Relaxed structures from a DFT study of the reaction SiH2(g) + H* → SiH3* (insertion in a surface bond) at a surface Si atom at a step's edge on H-covered Si(001)-2×1 with unrebonded SB steps

They can include metastable forms and reference structures, such as a clean host or a free molecule. Learned potentials proposed many of the starting structures, and made any amorphous part.

A slab (H102Si205), relaxed in r2SCAN+rVV10 with the first 128 atoms held:
307
Lattice="15.3748 0 0 0 30.7495 0 0 0 25" pbc="T T F"
H 1.922 0.789 6
H 5.766 0.789 6
H 9.609 0.789 6
H 13.453 0.789 6
H 1.922 3.055 6
H 5.766 3.055 6
H 9.609 3.055 6
H 13.453 3.055 6
H 1.922 4.633 6
H 5.766 4.633 6
H 9.609 4.633 6
H 13.453 4.633 6
H 1.922 6.899 6
H 5.766 6.899 6
H 9.609 6.899 6
H 13.453 6.899 6
H 1.922 8.476 6
H 5.766 8.476 6
H 9.609 8.476 6
H 13.453 8.476 6
H 1.922 10.742 6
H 5.766 10.742 6
H 9.609 10.742 6
H 13.453 10.742 6
H 1.922 12.32 6
H 5.766 12.32 6
H 9.609 12.32 6
H 13.453 12.32 6
H 1.922 14.586 6
H 5.766 14.586 6
H 9.609 14.586 6
H 13.453 14.586 6
H 1.922 16.164 6
H 5.766 16.164 6
H 9.609 16.164 6
H 13.453 16.164 6
H 1.922 18.43 6
H 5.766 18.43 6
H 9.609 18.43 6
H 13.453 18.43 6
H 1.922 20.007 6
H 5.766 20.007 6
H 9.609 20.007 6
H 13.453 20.007 6
H 1.922 22.273 6
H 5.766 22.273 6
H 9.609 22.273 6
H 13.453 22.273 6
H 1.922 23.851 6
H 5.766 23.851 6
H 9.609 23.851 6
H 13.453 23.851 6
H 1.922 26.117 6
H 5.766 26.117 6
H 9.609 26.117 6
H 13.453 26.117 6
H 1.922 27.695 6
H 5.766 27.695 6
H 9.609 27.695 6
H 13.453 27.695 6
H 1.922 29.961 6
H 5.766 29.961 6
H 9.609 29.961 6
H 13.453 29.961 6
Si 1.922 1.922 6.968
Si 5.766 1.922 6.968
Si 9.609 1.922 6.968
Si 13.453 1.922 6.968
Si 1.922 5.766 6.968
Si 5.766 5.766 6.968
Si 9.609 5.766 6.968
Si 13.453 5.766 6.968
Si 1.922 9.609 6.968
Si 5.766 9.609 6.968
Si 9.609 9.609 6.968
Si 13.453 9.609 6.968
Si 1.922 13.453 6.968
Si 5.766 13.453 6.968
Si 9.609 13.453 6.968
Si 13.453 13.453 6.968
Si 1.922 17.297 6.968
Si 5.766 17.297 6.968
Si 9.609 17.297 6.968
Si 13.453 17.297 6.968
Si 1.922 21.14 6.968
Si 5.766 21.14 6.968
Si 9.609 21.14 6.968
Si 13.453 21.14 6.968
Si 1.922 24.984 6.968
Si 5.766 24.984 6.968
Si 9.609 24.984 6.968
Si 13.453 24.984 6.968
Si 1.922 28.828 6.968
Si 5.766 28.828 6.968
Si 9.609 28.828 6.968
Si 13.453 28.828 6.968
Si 0 1.922 8.327
Si 3.844 1.922 8.327
Si 7.687 1.922 8.327
Si 11.531 1.922 8.327
Si 0 5.766 8.327
Si 3.844 5.766 8.327
Si 7.687 5.766 8.327
Si 11.531 5.766 8.327
Si 0 9.609 8.327
Si 3.844 9.609 8.327
Si 7.687 9.609 8.327
Si 11.531 9.609 8.327
Si 0 13.453 8.327
Si 3.844 13.453 8.327
Si 7.687 13.453 8.327
Si 11.531 13.453 8.327
Si 0 17.297 8.327
Si 3.844 17.297 8.327
Si 7.687 17.297 8.327
Si 11.531 17.297 8.327
Si 0 21.14 8.327
Si 3.844 21.14 8.327
Si 7.687 21.14 8.327
Si 11.531 21.14 8.327
Si 0 24.984 8.327
Si 3.844 24.984 8.327
Si 7.687 24.984 8.327
Si 11.531 24.984 8.327
Si 0 28.828 8.327
Si 3.844 28.828 8.327
Si 7.687 28.828 8.327
Si 11.531 28.828 8.327
Si 0 0.002 9.624
Si 3.844 0.002 9.624
Si 7.687 0.002 9.624
Si 11.531 0.002 9.624
Si 0 7.686 9.624
Si 3.844 7.686 9.624
Si 7.687 7.686 9.624
Si 11.531 7.686 9.624
Si 0.001 3.844 9.745
Si 3.843 3.844 9.745
Si 7.688 3.844 9.745
Si 11.53 3.844 9.745
Si 3.861 11.514 9.715
Si 7.67 11.514 9.714
Si 11.548 11.513 9.714
Si 15.358 11.513 9.714
Si 3.863 15.372 9.686
Si 7.667 15.371 9.687
Si 11.55 15.371 9.687
Si 15.355 15.372 9.687
Si 3.878 19.218 9.682
Si 7.653 19.219 9.682
Si 11.566 19.219 9.681
Si 15.341 19.219 9.682
Si 3.864 23.065 9.686
Si 7.667 23.065 9.687
Si 11.551 23.065 9.686
Si 15.354 23.065 9.687
Si 3.861 26.923 9.714
Si 7.67 26.923 9.714
Si 11.548 26.923 9.714
Si 15.358 26.923 9.714
Si 1.922 0.021 10.932
Si 5.766 0.006 10.932
Si 9.609 0.021 10.932
Si 13.453 0.006 10.932
Si 1.922 7.666 10.932
Si 5.766 7.681 10.932
Si 9.609 7.666 10.932
Si 13.453 7.681 10.932
Si 1.922 15.328 10.995
Si 9.608 15.327 10.996
Si 1.923 19.218 10.953
Si 9.61 19.221 10.95
Si 1.922 23.109 10.994
Si 9.609 23.11 10.995
Si 1.922 11.443 11.052
Si 9.609 11.442 11.052
Si 5.766 11.519 11.142
Si 13.453 11.517 11.139
Si 5.765 15.386 11.1
Si 13.452 15.386 11.099
Si 5.766 19.218 11.126
Si 13.453 19.22 11.124
Si 5.765 23.051 11.1
Si 13.453 23.051 11.1
Si 5.765 26.919 11.14
Si 13.453 26.919 11.14
Si 1.922 26.994 11.052
Si 9.609 26.994 11.052
Si 1.922 3.844 11.153
Si 5.766 3.844 11.151
Si 9.609 3.843 11.153
Si 13.453 3.844 11.151
Si 1.922 13.382 12.335
Si 9.608 13.38 12.336
Si 1.923 17.287 12.269
Si 9.611 17.29 12.264
Si 1.922 21.15 12.268
Si 9.61 21.15 12.267
Si 1.922 25.054 12.334
Si 9.609 25.055 12.334
Si 1.922 1.831 12.416
Si 5.766 1.826 12.411
Si 9.609 1.831 12.416
Si 13.453 1.825 12.411
Si 1.922 5.856 12.416
Si 5.766 5.862 12.411
Si 9.609 5.856 12.416
Si 13.453 5.862 12.411
Si 1.922 9.487 12.399
Si 5.766 9.502 12.408
Si 9.609 9.487 12.399
Si 13.453 9.502 12.407
Si 1.922 28.949 12.399
Si 5.766 28.935 12.407
Si 9.609 28.949 12.399
Si 13.453 28.935 12.408
Si 5.764 13.483 12.497
Si 13.452 13.48 12.493
Si 5.765 17.293 12.524
Si 13.453 17.296 12.52
Si 5.765 21.143 12.521
Si 13.452 21.142 12.522
Si 5.765 24.956 12.496
Si 13.453 24.956 12.496
Si -0.001 1.21 13.629
Si 3.844 1.21 13.628
Si 7.687 1.21 13.629
Si 11.532 1.21 13.629
Si -0.001 6.477 13.628
Si 3.845 6.477 13.628
Si 7.687 6.477 13.628
Si 11.532 6.477 13.628
Si 0.001 8.889 13.624
Si 3.843 8.889 13.624
Si 7.688 8.888 13.624
Si 11.531 8.889 13.624
Si 0 29.548 13.624
Si 3.843 29.548 13.624
Si 7.688 29.548 13.624
Si 11.531 29.548 13.624
Si 0.069 13.479 13.767
Si 3.772 13.48 13.771
Si 7.757 13.484 13.77
Si 11.461 13.476 13.766
Si 0.109 17.299 13.759
Si 3.733 17.297 13.765
Si 7.802 17.298 13.757
Si 11.42 17.301 13.758
Si 0.111 21.139 13.761
Si 3.732 21.139 13.761
Si 7.798 21.14 13.759
Si 11.419 21.139 13.763
Si 0.071 24.957 13.769
Si 3.773 24.957 13.768
Si 7.758 24.957 13.768
Si 11.46 24.957 13.769
H 0.085 12.262 14.64
H 3.755 12.262 14.641
H 7.766 12.271 14.649
H 11.446 12.262 14.642
H 0.088 26.174 14.64
H 3.756 26.174 14.64
H 7.774 26.174 14.64
H 11.443 26.174 14.64
H 3.847 1.738 15.025
H 7.684 1.738 15.025
H 11.534 1.738 15.025
H 15.371 1.738 15.025
H 3.847 5.949 15.025
H 7.684 5.949 15.025
H 11.534 5.949 15.025
H 15.372 5.949 15.025
H 0.008 9.419 15.019
H 3.835 9.418 15.019
H 7.695 9.418 15.019
H 11.523 9.418 15.019
Si 0.71 15.387 14.993
Si 3.121 15.387 14.998
Si 8.404 15.39 15.004
Si 10.815 15.387 14.985
Si 0.717 19.218 14.979
Si 3.125 19.219 14.98
Si 8.403 19.219 14.978
Si 10.81 19.218 14.981
Si 0.716 23.049 14.996
Si 3.127 23.049 14.996
Si 8.403 23.049 14.995
Si 10.814 23.05 14.996
H 0.008 29.018 15.019
H 3.836 29.018 15.019
H 7.695 29.018 15.019
H 11.523 29.018 15.019
H 0.174 15.406 16.386
H 3.643 15.405 16.395
H 11.346 15.406 16.381
H 0.18 19.218 16.372
H 3.659 19.221 16.374
H 7.862 19.224 16.37
H 11.344 19.213 16.376
H 0.18 23.031 16.389
H 3.663 23.031 16.389
H 7.866 23.03 16.388
H 11.349 23.032 16.389
Si 7.652 15.462 17.213
H 6.172 15.592 17.265
H 8.051 14.226 17.935
H 8.258 16.631 17.902

A slab (H102Si205), relaxed in r2SCAN+rVV10 with the first 128 atoms held:
307
Lattice="15.3748 0 0 0 30.7495 0 0 0 25" pbc="T T F"
H 1.922 0.789 6
H 5.766 0.789 6
H 9.609 0.789 6
H 13.453 0.789 6
H 1.922 3.055 6
H 5.766 3.055 6
H 9.609 3.055 6
H 13.453 3.055 6
H 1.922 4.633 6
H 5.766 4.633 6
H 9.609 4.633 6
H 13.453 4.633 6
H 1.922 6.899 6
H 5.766 6.899 6
H 9.609 6.899 6
H 13.453 6.899 6
H 1.922 8.476 6
H 5.766 8.476 6
H 9.609 8.476 6
H 13.453 8.476 6
H 1.922 10.742 6
H 5.766 10.742 6
H 9.609 10.742 6
H 13.453 10.742 6
H 1.922 12.32 6
H 5.766 12.32 6
H 9.609 12.32 6
H 13.453 12.32 6
H 1.922 14.586 6
H 5.766 14.586 6
H 9.609 14.586 6
H 13.453 14.586 6
H 1.922 16.164 6
H 5.766 16.164 6
H 9.609 16.164 6
H 13.453 16.164 6
H 1.922 18.43 6
H 5.766 18.43 6
H 9.609 18.43 6
H 13.453 18.43 6
H 1.922 20.007 6
H 5.766 20.007 6
H 9.609 20.007 6
H 13.453 20.007 6
H 1.922 22.273 6
H 5.766 22.273 6
H 9.609 22.273 6
H 13.453 22.273 6
H 1.922 23.851 6
H 5.766 23.851 6
H 9.609 23.851 6
H 13.453 23.851 6
H 1.922 26.117 6
H 5.766 26.117 6
H 9.609 26.117 6
H 13.453 26.117 6
H 1.922 27.695 6
H 5.766 27.695 6
H 9.609 27.695 6
H 13.453 27.695 6
H 1.922 29.961 6
H 5.766 29.961 6
H 9.609 29.961 6
H 13.453 29.961 6
Si 1.922 1.922 6.968
Si 5.766 1.922 6.968
Si 9.609 1.922 6.968
Si 13.453 1.922 6.968
Si 1.922 5.766 6.968
Si 5.766 5.766 6.968
Si 9.609 5.766 6.968
Si 13.453 5.766 6.968
Si 1.922 9.609 6.968
Si 5.766 9.609 6.968
Si 9.609 9.609 6.968
Si 13.453 9.609 6.968
Si 1.922 13.453 6.968
Si 5.766 13.453 6.968
Si 9.609 13.453 6.968
Si 13.453 13.453 6.968
Si 1.922 17.297 6.968
Si 5.766 17.297 6.968
Si 9.609 17.297 6.968
Si 13.453 17.297 6.968
Si 1.922 21.14 6.968
Si 5.766 21.14 6.968
Si 9.609 21.14 6.968
Si 13.453 21.14 6.968
Si 1.922 24.984 6.968
Si 5.766 24.984 6.968
Si 9.609 24.984 6.968
Si 13.453 24.984 6.968
Si 1.922 28.828 6.968
Si 5.766 28.828 6.968
Si 9.609 28.828 6.968
Si 13.453 28.828 6.968
Si 0 1.922 8.327
Si 3.844 1.922 8.327
Si 7.687 1.922 8.327
Si 11.531 1.922 8.327
Si 0 5.766 8.327
Si 3.844 5.766 8.327
Si 7.687 5.766 8.327
Si 11.531 5.766 8.327
Si 0 9.609 8.327
Si 3.844 9.609 8.327
Si 7.687 9.609 8.327
Si 11.531 9.609 8.327
Si 0 13.453 8.327
Si 3.844 13.453 8.327
Si 7.687 13.453 8.327
Si 11.531 13.453 8.327
Si 0 17.297 8.327
Si 3.844 17.297 8.327
Si 7.687 17.297 8.327
Si 11.531 17.297 8.327
Si 0 21.14 8.327
Si 3.844 21.14 8.327
Si 7.687 21.14 8.327
Si 11.531 21.14 8.327
Si 0 24.984 8.327
Si 3.844 24.984 8.327
Si 7.687 24.984 8.327
Si 11.531 24.984 8.327
Si 0 28.828 8.327
Si 3.844 28.828 8.327
Si 7.687 28.828 8.327
Si 11.531 28.828 8.327
Si 0 0.002 9.624
Si 3.844 0.002 9.624
Si 7.688 0.001 9.624
Si 11.531 0.001 9.624
Si 0.003 7.686 9.625
Si 3.846 7.686 9.624
Si 7.688 7.685 9.624
Si 11.536 7.685 9.621
Si 0.002 3.843 9.745
Si 3.842 3.842 9.743
Si 7.689 3.842 9.744
Si 11.535 3.842 9.742
Si 3.865 11.514 9.721
Si 7.671 11.514 9.717
Si 11.543 11.515 9.72
Si 15.358 11.513 9.716
Si 3.857 15.374 9.682
Si 7.665 15.371 9.688
Si 11.54 15.368 9.694
Si 15.349 15.372 9.686
Si 3.878 19.219 9.681
Si 7.653 19.219 9.681
Si 11.567 19.22 9.68
Si 15.343 19.219 9.681
Si 3.864 23.066 9.686
Si 7.667 23.066 9.686
Si 11.552 23.066 9.685
Si 15.356 23.066 9.686
Si 3.861 26.924 9.714
Si 7.67 26.924 9.714
Si 11.549 26.924 9.714
Si 15.358 26.924 9.714
Si 1.922 0.021 10.932
Si 5.766 0.004 10.932
Si 9.61 0.018 10.932
Si 13.453 0.006 10.932
Si 1.925 7.668 10.933
Si 5.767 7.679 10.933
Si 9.615 7.656 10.924
Si 13.456 7.681 10.933
Si 9.611 19.222 10.948
Si 1.917 15.331 10.991
Si 9.596 15.314 11.015
Si 1.923 19.22 10.953
Si 1.922 23.11 10.994
Si 9.61 23.111 10.992
Si 5.764 3.837 11.145
Si 9.615 3.834 11.145
Si 1.923 11.444 11.056
Si 9.603 11.44 11.065
Si 13.452 11.517 11.142
Si 5.758 15.391 11.091
Si 13.447 15.386 11.101
Si 5.765 19.222 11.124
Si 13.455 19.223 11.122
Si 5.766 23.054 11.099
Si 13.454 23.054 11.099
Si 5.765 26.92 11.139
Si 13.454 26.92 11.139
Si 1.922 26.994 11.052
Si 9.61 26.994 11.05
Si 1.923 3.843 11.153
Si 13.455 3.843 11.15
Si 5.773 11.512 11.152
Si 1.917 13.389 12.331
Si 1.922 17.288 12.267
Si 9.614 17.292 12.262
Si 1.923 21.152 12.268
Si 9.611 21.154 12.266
Si 1.923 25.056 12.334
Si 9.611 25.056 12.332
Si 1.922 1.831 12.416
Si 5.766 1.823 12.41
Si 9.611 1.827 12.415
Si 13.454 1.825 12.411
Si 9.621 5.842 12.403
Si 1.925 5.856 12.416
Si 5.763 5.851 12.401
Si 13.457 5.86 12.41
Si 1.929 9.487 12.403
Si 5.779 9.492 12.422
Si 9.616 9.471 12.392
Si 13.456 9.501 12.41
Si 9.578 13.364 12.379
Si 1.922 28.949 12.399
Si 5.766 28.934 12.408
Si 9.61 28.948 12.4
Si 13.454 28.935 12.407
Si 5.748 13.491 12.492
Si 13.445 13.481 12.498
Si 5.763 17.298 12.519
Si 13.457 17.3 12.516
Si 5.766 21.147 12.521
Si 13.455 21.146 12.52
Si 5.766 24.958 12.495
Si 13.454 24.958 12.495
Si 0 1.21 13.629
Si 3.845 1.209 13.628
Si 7.687 1.21 13.627
Si 11.533 1.209 13.628
Si 7.695 6.438 13.61
Si 0.003 6.476 13.629
Si 3.849 6.472 13.628
Si 11.535 6.471 13.626
Si 7.706 8.837 13.611
Si 0.006 8.888 13.625
Si 3.851 8.884 13.63
Si 11.534 8.882 13.624
Si 0.001 29.548 13.624
Si 3.844 29.548 13.624
Si 7.688 29.548 13.624
Si 11.531 29.547 13.624
Si 7.801 17.337 13.748
Si 0.066 13.484 13.768
Si 3.762 13.484 13.773
Si 11.455 13.482 13.78
Si 7.702 13.565 13.814
Si 0.111 17.301 13.76
Si 3.732 17.299 13.763
Si 11.427 17.313 13.752
Si 0.112 21.142 13.761
Si 3.733 21.142 13.761
Si 11.422 21.148 13.759
Si 7.799 21.159 13.758
Si 0.072 24.959 13.768
Si 3.773 24.959 13.768
Si 7.76 24.969 13.766
Si 11.462 24.963 13.766
H 0.087 12.266 14.639
H 3.725 12.261 14.633
H 0.088 26.176 14.639
H 3.756 26.176 14.639
H 7.777 26.192 14.629
H 11.444 26.182 14.635
H 6.212 11.34 14.654
H 11.454 12.279 14.672
H 8.292 12.298 14.882
H 3.848 1.738 15.025
H 7.685 1.739 15.024
H 11.534 1.738 15.025
H 15.372 1.738 15.025
H 0 5.947 15.025
H 3.852 5.939 15.023
H 7.693 5.913 15.007
H 11.534 5.939 15.021
H 7.755 9.319 15.022
H 0.011 9.417 15.021
H 3.841 9.413 15.026
H 11.516 9.414 15.019
Si 0.712 15.391 14.997
Si 3.123 15.391 15
Si 10.835 15.409 14.992
Si 8.432 15.458 14.999
Si 0.718 19.221 14.979
Si 3.126 19.221 14.979
Si 8.408 19.245 14.977
Si 10.815 19.229 14.976
Si 0.717 23.052 14.996
Si 3.128 23.052 14.996
Si 8.405 23.065 14.996
Si 10.816 23.058 14.995
H 0.008 29.018 15.019
H 3.836 29.018 15.019
H 7.696 29.019 15.019
H 11.524 29.017 15.019
Si 7.042 11.895 15.791
H 6.436 13.289 15.767
H 0.172 15.412 16.389
H 3.66 15.409 16.393
H 11.368 15.431 16.386
H 7.896 15.463 16.392
H 0.181 19.221 16.372
H 3.662 19.22 16.372
H 7.868 19.231 16.369
H 11.353 19.224 16.369
H 0.18 23.032 16.389
H 3.664 23.033 16.389
H 7.868 23.039 16.388
H 11.353 23.036 16.388
